Relaxed structures: Ru(0001) on TaN(10−11) (ε-TaN structure)

The metal film is strained to fit the substrate, and the learned potential PET-MAD placed it. DFT then relaxed the substrate's upper half and the film's two nearest planes, with the rest of the film rigid.

The substrate's slab alone (36 N and 36 Ta atoms), relaxed in r2SCAN+rVV10:
72
Lattice="-2.264 4.6691 0 -15.5754 -4.6691 0 0 0 28.2838" pbc="T T F"
N -15.72 -2.95 5.5
N -12.038 1.719 5.5
N -6.091 1.719 5.5
Ta -11.659 -2.812 6.058
Ta -7.976 1.857 6.058
Ta -2.03 1.857 6.058
N -15.56 0.445 6.328
N -9.614 0.445 6.328
N -3.667 0.445 6.328
Ta -14.816 -1.421 6.385
Ta -8.869 -1.421 6.385
Ta -5.187 3.248 6.385
Ta -15.36 -4.6 6.712
Ta -11.678 0.069 6.712
Ta -5.731 0.069 6.712
N -12.992 -1.648 7.314
N -7.045 -1.648 7.314
N -3.363 3.021 7.314
N -13.342 1.048 7.854
N -7.396 1.048 7.854
N -1.449 1.048 7.854
Ta -13.176 -3.505 8.383
Ta -9.494 1.164 8.383
Ta -3.547 1.164 8.383
Ta -16.145 -2.048 8.793
Ta -10.199 -2.048 8.793
N -17.042 -0.227 8.791
N -11.096 -0.227 8.791
N -5.149 -0.227 8.791
Ta -6.516 2.621 8.793
Ta -13.171 -0.623 9.193
Ta -7.224 -0.623 9.193
Ta -3.542 4.046 9.193
N -14.37 -2.333 9.752
N -8.424 -2.334 9.752
N -4.741 2.336 9.752
N -14.773 0.354 10.275
N -8.827 0.354 10.275
N -2.88 0.354 10.275
Ta -14.594 -4.198 10.835
Ta -10.912 0.472 10.835
Ta -4.966 0.472 10.835
Ta -11.634 -2.745 11.234
N -12.509 -0.912 11.237
N -6.562 -0.912 11.237
Ta -7.951 1.924 11.234
Ta -2.005 1.924 11.234
N -2.88 3.757 11.237
Ta -14.593 -1.308 11.644
Ta -8.646 -1.309 11.644
Ta -4.964 3.361 11.644
N -15.8 -3.028 12.174
N -12.117 1.641 12.174
N -6.171 1.641 12.174
N -16.164 -0.305 12.714
N -10.218 -0.305 12.714
N -4.272 -0.305 12.714
Ta -12.379 -0.274 13.316
Ta -6.433 -0.274 13.316
Ta -2.751 4.395 13.316
Ta -12.95 -3.401 13.642
Ta -9.267 1.268 13.642
Ta -3.321 1.268 13.642
N -13.953 -1.66 13.7
N -8.007 -1.66 13.7
N -4.324 3.009 13.7
Ta -16.076 -2.072 13.97
Ta -10.129 -2.072 13.97
Ta -6.447 2.597 13.97
N -13.452 1.032 14.527
N -7.506 1.032 14.527
N -1.56 1.032 14.527

The strained film alone (56 Ru atoms), relaxed in r2SCAN+rVV10:
56
Lattice="-2.264 4.6691 0 -15.5754 -4.6691 0 0 0 28.2838" pbc="T T F"
Ru -16.183 -2.859 16.691
Ru -13.634 -2.859 16.691
Ru -11.086 -2.859 16.691
Ru -17.315 -0.525 16.691
Ru -14.767 -0.525 16.691
Ru -12.218 -0.525 16.691
Ru -9.669 -0.525 16.691
Ru -7.121 -0.525 16.691
Ru -4.573 -0.525 16.691
Ru -2.024 -0.525 16.691
Ru -10.802 1.81 16.691
Ru -8.253 1.81 16.691
Ru -5.705 1.81 16.691
Ru -3.156 1.81 16.691
Ru -14.929 -3.669 18.783
Ru -12.38 -3.669 18.783
Ru -16.061 -1.334 18.783
Ru -13.512 -1.334 18.783
Ru -10.964 -1.334 18.783
Ru -8.415 -1.334 18.783
Ru -5.867 -1.334 18.783
Ru -12.096 1 18.783
Ru -9.547 1 18.783
Ru -6.999 1 18.783
Ru -4.45 1 18.783
Ru -1.902 1 18.783
Ru -5.582 3.335 18.783
Ru -3.034 3.335 18.783
Ru -16.188 -2.861 20.946
Ru -13.639 -2.861 20.946
Ru -11.091 -2.861 20.946
Ru -17.32 -0.526 20.946
Ru -14.771 -0.526 20.946
Ru -12.223 -0.526 20.946
Ru -9.674 -0.526 20.946
Ru -7.126 -0.526 20.946
Ru -4.577 -0.526 20.946
Ru -2.029 -0.526 20.946
Ru -10.806 1.809 20.946
Ru -8.258 1.808 20.946
Ru -5.709 1.808 20.946
Ru -3.161 1.808 20.946
Ru -14.961 -3.639 23.074
Ru -12.413 -3.639 23.074
Ru -16.093 -1.304 23.074
Ru -13.545 -1.304 23.074
Ru -10.996 -1.304 23.074
Ru -8.448 -1.304 23.074
Ru -5.899 -1.304 23.074
Ru -12.128 1.03 23.074
Ru -9.58 1.03 23.074
Ru -7.031 1.03 23.074
Ru -4.483 1.03 23.074
Ru -1.934 1.03 23.074
Ru -5.615 3.365 23.074
Ru -3.066 3.365 23.074
